Relaxed structures: amorphous SiO2/HfO2 with an oxide layer of 75% Be and 25% Mo

Each slab has the added oxide between SiO2 below and HfO2 above. Learned potentials melted, quenched and relaxed it. DFT then relaxed only its middle, for up to 12 steps.

A slab (Be6Hf24Mo2O108Si24), relaxed in r2SCAN:
164
Lattice="10.5 0 0 0 10.5 0 0 0 28" pbc="T T F"
O 8.038 7.598 5.102
O 9.515 9.741 5.125
O 1.297 8.131 5.187
O 1.614 5.299 5.305
O 1.598 0.231 5.352
O 8.597 4.931 5.487
O 2.584 2.646 5.601
O 6.602 9.758 5.581
Si 8.099 9.102 5.732
Si 0.568 9.525 5.685
Si 1.216 6.733 6.028
O 4.185 0.449 6.063
O 0.085 3.268 6.099
Si 1.607 3.85 6.109
Si 8.619 6.443 6.066
Si 2.69 1.112 6.184
O 10.165 6.702 6.468
Si 9.147 3.828 6.563
O 7.977 2.748 6.729
Si 5.559 10.349 6.721
O 8.351 9.051 7.344
O 0.426 9.484 7.311
O 7.773 6.522 7.439
O 2.138 6.81 7.363
O 6.371 1.012 7.468
O 2.039 4.202 7.628
O 2.243 1.185 7.754
O 9.152 0.88 7.929
Si 7.746 1.691 7.925
O 5.19 9.317 7.952
O 9.245 4.48 8.071
Si 9.56 9.828 8.099
Si 2.451 5.575 8.376
O 4.337 2.952 8.601
Si 8.066 5.465 8.619
O 4.051 5.562 8.621
O 6.657 4.666 8.698
Si 3.175 1.819 8.977
Si 5.084 4.348 9.127
O 7.524 2.152 9.471
Si 5.014 9.821 9.493
O 3.99 0.559 9.58
O 9.773 9.427 9.644
O 1.648 5.832 9.722
O 8.399 6.206 9.993
O 2.146 2.355 10.109
O 6.454 10.32 10.058
O 4.524 8.65 10.454
Si 7.19 1.112 10.672
O 5.166 4.107 10.753
Si 9.273 9.597 11.161
Si 2.025 5.956 11.299
O 8.524 0.523 11.363
O 6.19 6.811 11.37
Si 7.808 6.822 11.372
O 3.512 6.559 11.485
O 8.309 8.365 11.549
Si 4.748 7.558 11.621
Si 2.211 2.841 11.663
O 6.313 1.871 11.801
O 2.19 4.426 11.794
Si 5.187 3.067 11.993
O 0.878 6.769 12.025
O 3.723 2.385 12.15
O 10.493 9.642 12.27
O 0.846 2.284 12.425
O 8.467 5.985 12.568
Be 10.289 6.234 12.921
O 4.798 8.169 13.117
O 8.612 3.077 13.191
O 10.396 4.671 13.248
Si 10.299 3.055 13.417
O 5.882 3.674 13.354
Be 8.764 4.749 13.452
Be 7.16 2.576 13.704
O 9.922 7.453 14.074
Mo 10.205 9.167 14.051
O 2.566 3.222 14.283
O 4.093 5.64 14.421
Be 5.404 4.597 14.588
O 8.821 10.104 14.586
O 6.909 1.72 14.949
O 6.435 5.802 14.94
Hf 5.474 7.635 14.876
O 10.491 2.766 15.014
O 8.818 5.015 15.094
O 0.998 9.471 15.17
Be 7.447 0.232 15.298
Mo 2.996 4.468 15.311
O 6.511 9.277 15.285
O 1.514 5.502 15.472
Be 9.941 4.072 15.632
O 4.876 3.727 15.871
Si 7.601 5.549 16.049
O 4.777 7.916 16.686
O 7.706 6.947 16.824
O 7.506 0.487 16.963
O 4.969 0.624 17.012
Hf 6.165 2.317 16.961
O 7.385 4.202 16.98
O 10.208 0.618 17.09
O 2.188 0.661 17.111
O 2.463 3.832 17.07
O 10.276 4.166 17.114
O 10.203 7.653 17.075
O 2.187 7.662 17.186
Hf 6.029 9.469 17.346
Hf 0.856 2.264 17.435
Hf 0.878 6.07 17.419
Hf 0.88 9.39 17.439
O 4.62 5.83 18.444
O 4.715 2.541 18.48
Hf 8.8 0.6 18.572
Hf 3.534 0.672 18.561
Hf 8.714 7.492 18.588
Hf 3.622 7.566 18.55
Hf 3.63 4.189 18.71
Hf 8.692 4.165 18.67
O 7.362 2.344 18.842
O 9.866 9.344 18.845
O 4.621 9.357 18.819
O 9.907 2.369 18.851
O 9.941 5.86 18.866
O 7.338 9.212 18.915
O 2.123 5.809 19.033
O 2.128 2.328 19.077
O 2.114 9.439 19.06
O 7.486 5.804 19.167
O 3.271 0.587 20.707
O 8.521 0.587 20.712
O 3.268 4.087 20.709
O 8.52 4.087 20.713
O 3.271 7.587 20.706
O 8.522 7.586 20.712
O 0.742 0.587 20.9
O 5.993 0.587 20.904
O 0.741 4.088 20.904
O 5.991 4.085 20.903
O 0.742 7.587 20.903
O 5.995 7.586 20.903
Hf 1.857 2.338 21.191
Hf 7.108 2.337 21.196
Hf 1.856 5.838 21.19
Hf 7.107 5.835 21.194
Hf 1.858 9.337 21.189
Hf 7.109 9.336 21.193
Hf 4.521 0.585 22.293
Hf 9.773 0.585 22.295
Hf 4.52 4.084 22.294
Hf 9.771 4.086 22.298
Hf 4.521 7.585 22.291
Hf 9.772 7.586 22.296
O 0.419 2.335 22.717
O 3.225 2.338 22.666
O 5.668 2.336 22.721
O 8.477 2.339 22.671
O 0.418 5.837 22.718
O 3.224 5.841 22.665
O 5.666 5.834 22.716
O 8.475 5.838 22.67
O 0.419 9.337 22.716
O 3.226 9.34 22.663
O 5.668 9.335 22.716
O 8.476 9.339 22.669

A slab (Be6Hf24Mo2O108Si24), relaxed in r2SCAN:
164
Lattice="10.5 0 0 0 10.5 0 0 0 28" pbc="T T F"
O 3.55 8.438 5.133
O 6.117 7.909 5.194
O 0.806 8.001 5.327
O 8.722 7.001 5.365
O 2.307 5.9 5.574
O 5.354 0.035 5.792
O 6.654 5.325 5.835
Si 2.321 7.546 5.755
Si 4.986 8.916 5.819
Si 7.18 6.887 5.925
O 6.625 2.439 6.197
Si 10.06 7.42 6.231
Si 6.469 0.862 6.717
O 7.717 10.283 6.661
O 0.992 3.598 6.768
Si 6.401 3.985 6.778
Si 1.484 5.181 6.822
O 0.138 6.085 6.992
O 4.889 4.062 7.347
O 9.618 8.591 7.283
O 7.299 7.582 7.411
O 2.421 7.739 7.37
O 4.834 8.659 7.426
Si 8.091 9.01 7.648
O 7.447 4.266 7.977
O 2.571 5.163 8.048
Si 1.266 2.675 8.103
O 0.709 1.144 8.215
Si 3.432 8.661 8.22
O 2.777 10.134 8.213
O 6.251 1.048 8.342
O 2.889 2.609 8.294
Si 3.678 4.028 8.414
O 7.982 9.425 9.146
Si 1.54 0.118 9.178
O 0.755 3.283 9.553
Si 7.484 4.265 9.575
O 3.658 7.985 9.686
O 0.64 9.383 9.65
O 4.401 4.437 9.786
Si 6.066 1.463 9.888
O 6.674 2.972 10.109
O 8.976 4.05 10.074
O 9.575 7.211 10.058
O 7.163 5.781 10.167
O 4.499 1.646 10.271
Be 7.276 9.533 10.426
O 2.073 0.843 10.568
Si 10.167 3.244 10.745
Si 0.151 8.269 10.728
O 6.598 0.317 10.839
Si 8.2 6.861 10.853
O 1.495 7.409 11.091
Si 3.088 7.428 11.092
Si 3.244 1.73 11.238
O 9.736 1.769 11.336
Si 3.979 4.449 11.332
O 7.519 8.259 11.384
O 2.841 3.304 11.489
O 3.556 5.965 11.638
O 0.005 4.097 12.108
O 10.028 8.859 12.069
O 8.698 6.088 12.219
O 3.715 8.443 12.206
O 5.225 3.979 12.319
Be 8.6 8.942 12.575
Si 8.923 1.511 12.738
O 7.786 2.758 12.705
O 3.653 1.314 12.766
O 8.129 0.098 12.897
Si 9.775 5.204 13.022
Mo 6.692 4.037 13.456
O 5.438 10.008 13.63
O 0.498 6.08 13.655
Si 4.26 8.755 13.657
Be 7.069 9.836 13.745
O 6.336 5.794 13.829
O 7.809 8.49 13.977
Si 4.215 0.631 14.073
O 9.785 1.704 14.072
O 8.725 4.733 14.24
O 3.181 9.848 14.365
O 4.808 7.657 14.594
O 3.312 5.54 14.69
O 6.251 3.297 14.886
Be 4.892 6.167 14.912
Mo 1.699 6.124 15.11
O 1.82 7.856 15.083
Hf 7.519 6.948 15.238
O 4.657 1.373 15.371
Be 2.006 9.476 15.567
O 0.449 4.652 15.683
Be 9.277 4.543 15.811
O 0.576 10.085 15.911
Hf 9.743 1.167 16.007
O 7.69 0.526 16.235
O 5.85 6.074 16.182
O 8.777 5.957 16.545
O 8.77 3.17 16.558
O 7.314 8.159 16.733
Hf 5.933 1.374 16.937
O 0.637 2.12 17.002
O 1.894 6.11 16.996
O 2.737 9.577 16.968
O 3.106 3.45 17.05
Hf 1.188 3.89 17.429
O 6.135 3.218 17.741
O 5.803 10.035 17.776
O 9.588 0.23 17.934
Hf 0.854 9.774 18.013
Hf 6.125 6.708 18.055
Hf 7.832 9.75 18.062
O 10.085 8.121 18.268
O 4.444 1.41 18.407
Hf 8.105 3.228 18.418
O 4.578 7.896 18.433
Hf 4.152 3.397 18.628
O 10.023 4.576 18.582
O 4.714 5.364 18.579
Hf 9.218 6.411 18.593
Hf 3.045 6.56 18.616
Hf 3.832 9.967 18.573
O 7.428 1.307 18.919
O 7.428 5.121 18.945
O 1.996 0.628 19.025
O 2.266 4.654 19.125
O 7.456 7.945 19.103
O 2.11 8.304 19.098
O 3.383 2.961 20.686
O 8.632 2.959 20.685
O 3.384 6.45 20.685
O 8.633 6.455 20.684
O 3.386 9.951 20.68
O 8.639 9.953 20.684
O 0.853 2.954 20.875
O 6.104 2.955 20.879
O 0.854 6.453 20.876
O 6.105 6.453 20.881
O 0.859 9.954 20.883
O 6.109 9.952 20.873
Hf 1.97 1.205 21.165
Hf 7.222 1.206 21.161
Hf 1.974 4.705 21.167
Hf 7.223 4.705 21.167
Hf 1.974 8.203 21.163
Hf 7.225 8.203 21.166
Hf 4.635 2.954 22.272
Hf 9.884 2.954 22.27
Hf 4.636 6.452 22.273
Hf 9.887 6.453 22.27
Hf 4.638 9.951 22.265
Hf 9.886 9.953 22.272
O 3.339 1.206 22.636
O 8.587 1.208 22.637
O 3.34 4.711 22.645
O 8.591 4.711 22.643
O 3.343 8.204 22.635
O 8.593 8.206 22.642
O 0.529 1.205 22.694
O 5.78 1.201 22.686
O 0.534 4.701 22.693
O 5.784 4.7 22.697
O 0.535 8.201 22.693
O 5.785 8.205 22.693

A slab (Be6Hf24Mo2O108Si24), relaxed in r2SCAN:
164
Lattice="10.5 0 0 0 10.5 0 0 0 28" pbc="T T F"
O 10.174 3.996 5.086
O 0.719 6.55 5.154
O 10.313 9.225 5.247
O 7.575 3.194 5.388
O 9.475 1.37 5.478
O 2.319 4.42 5.465
O 6.128 1.006 5.564
O 4.923 3.544 5.739
Si 0.816 5 5.718
Si 9.132 2.937 5.795
Si 0.765 8.012 5.858
O 2.261 8.677 5.918
O 4.152 6.164 6.007
Si 10.264 0.127 6.131
Si 6.217 2.586 6.065
O 5.412 8.695 6.141
Si 3.755 4.588 6.237
O 3.888 0.28 6.317
O 1.303 0.606 6.347
Si 5.433 10.312 6.458
Si 2.505 10.096 6.72
Si 4.936 7.294 6.883
O 0.504 5.069 7.316
O 6.242 6.45 7.33
O 9.269 3.171 7.399
O 0.287 7.834 7.402
O 9.679 10.195 7.594
O 6.409 2.52 7.69
O 3.454 4.271 7.801
O 8.171 8.088 7.752
O 6.099 10.469 7.941
Si 9.75 4.507 8.184
O 4.032 7.667 8.187
Si 9.619 8.668 8.152
O 8.523 5.543 8.31
Si 7.463 6.754 8.323
O 2.544 9.824 8.312
Si 6.594 1.3 8.752
O 8.198 1.394 9.166
Si 3.327 3.638 9.23
Si 3.119 8.574 9.157
O 4.153 2.26 9.327
O 1.77 3.237 9.396
O 9.626 3.764 9.729
O 1.891 7.758 9.796
O 9.744 8.419 9.804
O 7.185 7.126 9.861
O 5.959 1.103 10.226
Si 9.159 2.177 10.176
O 4.02 9.207 10.311
O 3.884 4.617 10.412
O 0.104 1.484 10.46
O 0.019 6.035 10.454
Si 0.5 7.528 10.569
Be 8.208 7.777 10.725
Si 4.427 1.598 10.841
Si 1.421 2.429 10.775
Be 10.193 4.673 11.045
O 2.747 1.636 11.249
O 8.332 2.371 11.582
O 0.92 3.662 11.72
O 5.13 2.784 11.822
Si 4.647 4.351 11.839
Si 4.216 9.339 11.908
O 4.714 0.39 12.073
O 5.872 5.322 12.124
O 0.56 8.132 12.07
O 8.15 7.911 12.223
O 9.288 4.629 12.402
O 5.325 8.322 12.4
O 2.814 9.275 12.675
O 2.636 6.766 12.858
Hf 6.476 1.212 12.997
Si 8.642 3.244 12.958
O 3.548 4.364 13.032
O 7.869 10.463 13.01
Be 0.279 4.02 13.103
Hf 6.511 6.952 13.092
Si 1.788 8.132 13.137
Be 8.059 9.016 13.358
Si 2.616 5.44 13.746
O 9.982 2.763 13.78
O 7.321 2.924 13.828
O 1.056 5.016 14.021
O 2.223 0.419 14.524
O 7.386 8.299 14.592
O 5.689 0.71 14.682
O 5.414 6.769 14.718
O 1.316 8.184 14.671
O 7.936 5.189 14.851
Be 10.44 2.531 15.248
O 3.05 5.611 15.309
O 1.653 2.9 15.362
Be 4.67 5.735 15.607
O 5.44 4.254 15.693
Mo 7.173 4.035 15.931
Mo 1.959 1.127 16.004
O 0.071 1.213 16.161
Hf 1.198 4.745 16.156
O 9.941 3.601 16.329
Hf 6.279 7.993 16.276
O 7.219 2.23 16.542
Hf 5.741 0.799 16.597
O 3.732 1.757 16.568
Hf 0.898 8.207 16.601
O 9.81 9.244 16.674
O 4.738 9.358 16.651
O 0.042 6.301 16.785
O 5.041 6.406 16.987
O 2.01 10.03 17.119
O 7.088 9.953 17.221
O 7.553 4.772 17.518
O 7.711 7.476 17.644
O 2.457 4.565 17.694
O 2.41 7.618 17.909
Hf 10.109 2.405 18.041
O 1.544 2.117 18.124
Hf 9.061 6.048 18.282
Hf 3.601 9.344 18.309
Hf 8.709 9.376 18.256
Hf 3.424 2.703 18.407
Hf 3.745 6.062 18.387
O 4.532 0.8 18.726
O 9.645 0.643 18.818
O 4.658 4.228 18.885
O 10.018 4.283 18.857
O 9.973 7.784 18.893
O 4.737 7.838 18.965
O 3.46 2.517 20.496
O 8.711 2.519 20.501
O 3.451 6.003 20.499
O 8.701 6.003 20.501
O 3.458 9.507 20.498
O 8.71 9.507 20.499
O 0.734 2.509 20.691
O 5.985 2.512 20.694
O 0.728 6.005 20.695
O 5.977 6.011 20.7
O 0.734 9.504 20.687
O 5.98 9.508 20.694
Hf 4.87 0.762 20.983
Hf 10.121 0.756 20.981
Hf 4.864 4.26 20.986
Hf 10.111 4.256 20.987
Hf 4.864 7.758 20.986
Hf 10.116 7.754 20.983
Hf 2.202 2.508 22.079
Hf 7.453 2.511 22.083
Hf 2.197 6.004 22.083
Hf 7.448 6.009 22.086
Hf 2.2 9.504 22.079
Hf 7.451 9.508 22.081
O 3.492 0.76 22.447
O 8.744 0.761 22.448
O 1.053 0.754 22.506
O 6.304 0.76 22.509
O 1.046 4.255 22.513
O 3.488 4.257 22.457
O 6.297 4.26 22.515
O 8.738 4.26 22.462
O 1.049 7.757 22.511
O 3.489 7.756 22.454
O 6.299 7.763 22.516
O 8.741 7.756 22.452

A slab (Be6Hf24Mo2O108Si24), relaxed in r2SCAN:
164
Lattice="10.5 0 0 0 10.5 0 0 0 29" pbc="T T F"
O 3.506 0.895 5.458
O 6.03 0.002 5.586
O 0.724 1.404 5.609
O 8.492 1.073 5.687
O 3.828 8.836 5.898
Si 4.524 10.298 6.122
Si 2.151 1.126 6.341
Si 7.138 0.727 6.532
Si 9.848 1.529 6.466
O 7.426 4.479 6.515
O 1.508 7.546 6.459
O 4.62 3.964 6.571
O 1.972 4.996 6.668
O 9.909 5.659 6.749
O 9.697 3.078 6.873
Si 2.565 8.672 6.942
O 6.497 2.115 7.102
Si 0.924 6.165 7.133
O 1.912 10.171 7.063
O 2.488 2.455 7.237
Si 6.124 3.7 7.174
Si 3.104 3.962 7.238
Si 8.919 4.444 7.221
O 7.571 10.186 7.715
O 4.598 0.019 7.76
O 9.974 0.565 7.779
O 3.237 8.404 8.416
Si 8.942 10.105 8.597
O 6.092 4.233 8.717
O 3.309 4.565 8.703
O 0.801 6.593 8.702
O 8.658 4.427 8.839
O 9.435 8.549 8.832
Si 4.135 9.627 9.045
Si 10.454 7.594 9.639
O 5.484 8.937 9.674
Si 7.355 4.038 9.761
O 3.354 0.145 9.972
O 8.551 0.186 10.044
O 7.441 2.514 10.314
Si 3.464 4.497 10.316
O 0.924 8.57 10.519
Be 3.501 1.448 10.625
O 9.611 6.656 10.648
O 4.154 3.023 10.688
Si 7.511 1.04 10.947
O 4.152 5.84 10.959
O 5.977 0.441 11.119
O 2.044 4.425 11.098
O 7.205 4.913 11.108
Si 5.843 9.261 11.229
O 4.609 8.428 11.941
O 7.174 8.89 12.037
O 3.058 1.485 12.123
Si 0.77 9.069 12.052
O 0.683 0.172 12.196
Be 4.131 2.611 12.245
Si 4.465 6.832 12.238
Si 9.741 6.626 12.255
O 8.145 0.853 12.429
O 0.857 2.712 12.646
Si 1.392 4.255 12.576
O 0.278 5.436 12.645
Si 7.118 5.407 12.659
O 10.044 8.188 12.69
Si 1.637 1.294 12.916
O 5.837 6.318 12.857
O 8.396 6.294 13.017
O 1.986 8.617 12.973
Be 7.851 9.825 13.017
O 4.961 2.939 13.365
O 3.428 6.682 13.478
O 7.097 4.3 13.823
Be 8.243 1.273 13.909
O 2.37 4.326 13.862
Si 2.335 7.636 14.191
O 9.635 2.046 14.315
O 2.069 0.846 14.41
Si 6.05 3.237 14.457
O 7.95 10.195 14.546
O 7.064 1.982 14.711
O 1.254 6.619 14.889
O 9.674 4.666 15.442
O 2.813 8.61 15.373
Mo 10.04 2.988 15.717
O 5.011 0.328 15.847
Hf 2.469 4.966 15.761
O 5.373 3.506 15.896
Be 0.061 6.244 15.902
Hf 3.065 10.449 15.904
O 1.321 2.983 16.021
Hf 6.923 0.453 16.084
O 3.76 6.301 16.331
O 9.434 7.305 16.341
O 8.818 2.011 16.719
O 0.928 5.598 17.092
O 1.941 0.728 17.382
O 3.264 3.97 17.443
O 7.471 9.608 17.544
O 10.071 9.655 17.688
Mo 9.038 8.136 17.845
O 3.609 9.29 17.793
Hf 5.152 3.248 17.888
O 6.976 4.308 17.938
Hf 3.579 7.311 17.972
O 6.617 1.642 18.084
O 10.419 3.439 18.113
Hf 1.934 2.602 18.151
Hf 8.435 2.953 18.502
O 7.606 7.181 18.481
O 3.914 1.836 18.669
O 10.152 7.218 18.914
O 5.058 6.678 19.02
Hf 0.37 5.342 19.083
O 2.278 6.451 19.238
Hf 3.313 0.047 19.352
Hf 7.096 0.002 19.355
Hf 0.061 0.07 19.442
Hf 6.716 5.645 19.416
O 8.79 1.355 19.585
O 1.491 1.451 19.737
O 1.902 4.138 19.834
O 5.243 4.131 19.803
O 8.781 4.534 19.787
O 5.246 9.823 19.845
O 8.724 9.327 19.867
O 1.668 9.376 19.863
Be 2.994 5.328 19.998
O 3.476 0.099 21.503
O 6.98 0.1 21.505
O 10.481 0.101 21.499
O 6.972 5.35 21.491
O 10.482 5.35 21.495
O 3.467 5.351 21.495
O 3.479 2.823 21.696
O 6.983 2.825 21.693
O 10.482 2.824 21.698
O 3.475 8.074 21.696
O 6.977 8.074 21.688
O 10.476 8.075 21.691
Hf 1.73 3.941 21.983
Hf 5.229 3.94 21.977
Hf 8.733 3.938 21.98
Hf 1.725 9.192 21.984
Hf 5.227 9.191 21.987
Hf 8.727 9.192 21.983
Hf 3.481 1.354 23.087
Hf 6.982 1.357 23.087
Hf 10.482 1.352 23.087
Hf 3.473 6.602 23.081
Hf 6.974 6.604 23.076
Hf 10.475 6.605 23.08
O 5.223 5.311 23.446
O 8.726 5.313 23.447
O 1.728 0.06 23.459
O 5.23 0.061 23.46
O 8.735 0.061 23.457
O 1.732 2.503 23.514
O 5.233 2.504 23.506
O 8.731 2.504 23.513
O 1.726 5.312 23.457
O 1.722 7.754 23.51
O 5.227 7.751 23.509
O 8.723 7.753 23.507

A slab (Be6Hf24Mo2O108Si24), relaxed in r2SCAN:
164
Lattice="10.5 0 0 0 10.5 0 0 0 28" pbc="T T F"
O 4.682 3.587 5.149
O 3.889 1.062 5.233
O 5.248 6.187 5.227
O 7.399 4.626 5.261
O 4.439 8.883 5.323
O 2.062 2.992 5.586
Si 5.783 4.693 5.644
O 0.279 1.008 5.666
O 9.86 3.636 5.837
Si 3.622 2.554 5.872
O 8.658 9.953 5.922
O 9.553 6.292 5.995
Si 5.192 7.603 6.021
Si 4.602 10.347 6.03
O 6.201 0.14 6.198
Si 0.587 2.57 6.158
Si 8.778 4.847 6.162
O 6.732 8.081 6.298
O 0.325 8.695 6.433
Si 10.162 10.208 6.463
Si 7.301 9.563 6.701
Si 10.303 7.266 7.087
O 5.727 4.439 7.237
O 4.367 7.405 7.392
O 3.867 2.398 7.492
O 4.069 10.345 7.576
O 8.222 4.952 7.708
O 1.017 6.368 7.703
O 0.714 2.523 7.773
O 10.142 0.188 8.017
O 9.318 7.638 8.331
O 7.586 9.566 8.303
Si 6.739 4.906 8.395
Si 4.22 1.172 8.518
Si 10.347 1.604 8.784
O 8.838 2.197 8.918
Si 4.479 6.776 8.865
O 5.899 6.067 9.065
O 5.674 1.316 9.192
O 3.167 5.88 9.171
Si 1.603 6.363 9.231
Si 8.432 8.582 9.324
O 6.871 3.841 9.588
O 3.108 1.048 9.68
O 0.51 5.419 9.906
O 4.689 8.011 9.907
Si 8.074 2.936 10.132
O 1.669 7.723 10.13
O 7.349 7.726 10.199
O 0.436 1.437 10.27
O 9.329 9.259 10.522
Si 6.064 0.992 10.744
Si 5.991 8.392 10.805
O 9.131 3.84 10.911
O 6.414 9.938 10.861
O 7.367 1.861 11.142
Si 3.288 0.642 11.247
Si 10.498 4.638 11.2
O 3.1 9.552 11.401
O 1.223 3.64 11.502
O 4.746 1.231 11.641
Si 2.106 8.287 11.605
Si 0.869 2.081 11.715
Si 9.633 9.034 12.117
O 2.222 1.355 12.201
O 5.543 8.023 12.323
O 0.74 8.852 12.311
O 10.164 5.62 12.39
O 2.89 7.136 12.505
O 10.279 2.003 12.839
Be 4.454 7.037 12.777
O 8.873 7.779 12.783
O 8.969 10.21 13.073
Be 9.173 1.251 13.393
Si 9.229 6.351 13.478
Be 5.403 9.015 13.7
O 5.78 0.046 13.831
O 7.83 5.7 13.927
O 4.673 6.211 14.045
O 3.788 9.132 14.024
O 2.399 4.777 14.078
Be 2.993 6.328 14.107
O 8.221 1.596 14.544
O 4.299 2.43 14.46
O 10.243 6.44 14.741
Hf 7.543 10.063 14.697
O 6.466 8.297 14.753
Be 5.036 0.984 14.879
Mo 3.07 3.523 15.138
Hf 6.405 6.255 15.266
O 2.639 7.244 15.393
Mo 3.192 9.229 15.688
O 3.911 0.442 16.006
O 6.191 1.024 16.084
O 6.465 4.27 16.055
Hf 7.538 2.574 16.164
O 1.882 2.723 16.168
O 1.564 9.667 16.345
O 3.876 4.485 16.389
O 8.438 9.688 16.36
Hf 10.106 5.583 16.473
O 9.189 3.843 16.62
O 8.234 6.471 16.602
O 4.199 8.593 16.997
O 1.519 5.261 17.088
O 5.302 6.331 17.075
Hf 3.249 6.599 17.226
O 8.588 1.599 17.704
Hf 4.948 1.125 17.833
O 6.369 2.691 18.051
Hf 5.419 4.462 18.059
O 3.841 2.731 18.25
O 9.84 8.292 18.245
Hf 8.608 10.036 18.233
Hf 2.099 3.718 18.277
O 2.154 7.68 18.396
Hf 1.535 9.49 18.434
Hf 8.385 6.937 18.5
Hf 9.129 3.313 18.642
O 0.426 2.806 18.744
O 9.869 5.403 18.704
O 7.015 8.288 18.719
O 3.36 0.071 18.837
O 6.497 0.11 18.863
O 3.504 5.25 18.873
O 10.439 0.144 18.965
O 7.027 5.326 18.972
Be 5.913 9.166 19.172
O 1.659 4.12 20.557
O 5.158 4.12 20.557
O 8.653 4.122 20.56
O 1.669 9.37 20.554
O 5.17 9.37 20.558
O 8.664 9.372 20.554
O 1.661 1.399 20.747
O 5.163 1.398 20.754
O 8.662 1.402 20.751
O 1.663 6.649 20.751
O 5.165 6.649 20.754
O 8.664 6.649 20.753
Hf 3.412 0.285 21.037
Hf 6.913 0.285 21.041
Hf 10.412 0.287 21.033
Hf 3.413 5.536 21.038
Hf 6.912 5.534 21.042
Hf 10.412 5.536 21.04
Hf 1.659 2.871 22.141
Hf 5.159 2.873 22.143
Hf 8.659 2.872 22.144
Hf 1.666 8.123 22.139
Hf 5.167 8.123 22.144
Hf 8.666 8.123 22.141
O 3.408 4.17 22.515
O 6.902 4.167 22.518
O 10.404 4.167 22.514
O 3.417 9.421 22.515
O 6.918 9.419 22.517
O 10.415 9.418 22.506
O 3.407 1.728 22.563
O 6.911 1.725 22.568
O 10.411 1.724 22.564
O 3.414 6.979 22.563
O 6.916 6.975 22.569
O 10.416 6.976 22.568

A slab (Be6Hf24Mo2O108Si24), relaxed in r2SCAN:
164
Lattice="10.5 0 0 0 10.5 0 0 0 28" pbc="T T F"
O 6.337 0.711 5.146
O 6.951 3.549 5.077
O 4.456 2.57 5.447
O 8.089 6.135 5.402
O 9.718 8.455 5.459
Si 6.037 2.273 5.588
O 7.079 8.586 5.629
O 1.895 8.942 5.611
O 0.237 0.528 5.753
Si 7.242 4.876 6.049
Si 8.378 7.651 5.994
O 2.039 2.406 6.084
O 3.613 6.975 6.138
Si 0.393 9.435 6.053
O 4.548 9.423 6.118
Si 6.135 9.835 6.068
O 5.799 5.492 6.442
Si 3.227 8.515 6.466
O 9.952 2.892 6.575
Si 0.662 1.818 6.66
Si 3.451 2.865 6.703
O 3.433 4.455 6.985
Si 4.321 5.8 7.009
O 6.229 2.314 7.186
O 8.01 4.345 7.394
O 8.595 7.397 7.582
O 6.647 10.227 7.565
O 0.296 9.447 7.666
Si 8.977 3.139 7.857
O 2.76 8.645 8.04
O 3.767 2.085 8.12
Si 6.831 1.205 8.186
O 0.946 1.65 8.27
O 8.358 1.677 8.288
O 4.397 6.359 8.505
Si 1.286 8.733 8.727
O 0.512 7.299 8.904
Si 9.293 7.603 9.062
O 9.855 3.549 9.151
O 5.957 1.406 9.533
Si 4.501 2.134 9.527
Si 0.635 2.637 9.567
O 8.969 9.053 9.664
O 4.623 3.711 9.791
Si 4.646 5.337 9.807
O 1.791 9.601 10.019
O 1.737 3.731 10.068
O 8.575 6.585 10.157
O 6.156 5.552 10.295
O 3.535 1.243 10.463
O 0.314 1.662 10.813
O 3.417 5.701 10.788
Be 8.843 9.861 10.922
Si 2.955 10.307 10.919
Si 7.252 6.418 11.075
Si 2.13 4.805 11.235
O 4.23 9.354 11.236
O 6.429 7.815 11.357
O 7.749 0.017 11.817
O 1.008 5.802 11.771
O 10.21 9.803 11.778
Si 0.555 0.664 12.048
O 2.107 0.196 12.249
Si 5.203 8.486 12.168
O 2.634 3.893 12.545
O 7.605 5.683 12.495
Be 10.039 8.77 12.922
Be 1.082 6.509 13.088
O 4.361 7.575 13.197
Si 7.6 9.899 13.272
O 0.092 1.301 13.441
O 6.04 9.282 13.406
O 0.75 7.985 13.487
O 8.708 8.797 13.586
Si 2.317 4.214 14.071
Si 7.186 5.522 14.064
O 5.139 1.509 14.188
O 5.541 5.391 14.276
O 1.626 5.699 14.332
O 7.551 0.307 14.705
O 1.096 3.441 14.829
O 7.882 4.27 14.821
O 7.276 6.983 14.783
Hf 5.435 7.634 14.928
O 2.389 0.086 14.991
O 3.522 3.898 15.127
Hf 1.692 8.818 15.061
Hf 0.894 1.419 15.227
Be 4.963 4.413 15.261
Mo 5.717 0.842 15.607
Be 0.87 4.974 15.649
O 3.34 7.584 15.648
O 10.455 9.917 15.678
O 5.499 9.553 16.052
O 10.039 5.036 16.402
O 9.76 1.857 16.481
Hf 8.721 10.46 16.48
O 7.125 1.681 16.714
Hf 8.479 3.852 16.699
O 5.376 4.155 16.714
O 4.594 1.536 16.87
O 1.882 5.262 16.909
O 1.871 2.074 17.011
O 5.344 7.097 17.003
O 1.511 8.263 16.987
O 7.878 8.689 17.202
O 7.714 5.59 17.346
Hf 3.183 3.636 17.369
Mo 3.22 7.274 17.529
Be 8.251 7.066 17.828
O 9.64 0.026 18.32
Hf 5.92 5.28 18.335
O 3.844 5.729 18.277
O 3.927 8.693 18.288
Hf 6.079 8.766 18.253
Hf 0.449 1.84 18.44
Hf 0.377 5.295 18.373
O 9.742 7.099 18.401
Hf 5.859 2.02 18.5
O 9.751 3.576 18.466
Hf 0.382 8.907 18.567
O 7.085 3.553 18.839
O 6.595 0.104 18.868
O 4.427 3.33 18.898
O 1.585 0.047 18.973
O 1.742 3.629 18.956
O 1.823 7.076 18.966
O 6.963 7.117 19.01
O 0.552 1.818 20.59
O 5.801 1.818 20.596
O 0.552 5.319 20.591
O 5.802 5.318 20.597
O 0.553 8.817 20.592
O 5.803 8.817 20.596
O 3.08 1.813 20.791
O 8.328 1.813 20.792
O 3.08 5.313 20.79
O 8.328 5.314 20.791
O 3.081 8.813 20.788
O 8.33 8.812 20.792
Hf 1.968 0.063 21.075
Hf 7.217 0.062 21.081
Hf 1.967 3.563 21.075
Hf 7.216 3.563 21.08
Hf 1.967 7.063 21.074
Hf 7.216 7.063 21.08
Hf 4.553 1.812 22.181
Hf 9.805 1.812 22.175
Hf 4.552 5.312 22.18
Hf 9.804 5.313 22.176
Hf 4.552 8.811 22.179
Hf 9.805 8.811 22.178
O 0.599 0.067 22.548
O 0.599 3.564 22.547
O 0.6 7.066 22.549
O 3.408 0.063 22.603
O 5.848 0.065 22.553
O 8.659 0.062 22.604
O 3.407 3.564 22.602
O 5.848 3.565 22.554
O 8.659 3.563 22.602
O 3.406 7.063 22.602
O 5.848 7.066 22.554
O 8.659 7.062 22.605
